Relaxed crystal structures

ZnGaSnSb3 (Cm), relaxed in r2SCAN+rVV10:
{"group": "Cm", "cell": {"a": 14.601, "b": 4.407, "c": 6.215, "beta": 115.16}, "sites": [["Zn", "2a", 0, 0, 0], ["Ga", "2a", 0.3395, 0, 0.3529], ["Sn", "2a", 0.6693, 0, 0.6897], ["Sb", "2a", 0.4951, 0, 0.7734], ["Sb", "2a", 0.8465, 0, 0.1185], ["Sb", "2a", 0.1675, 0, 0.4027]]}

Cu2HgSnSe4 (I-4), relaxed in r2SCAN+rVV10:
{"group": "I-4", "cell": {"a": 5.78, "c": 11.631}, "sites": [["Cu", "2a", 0, 0, 0], ["Sn", "2b", 0, 0, 0.5], ["Cu", "2c", 0, 0.5, 0.25], ["Hg", "2d", 0, 0.5, 0.75], ["Se", "8g", 0.2159, 0.257, 0.123]]}
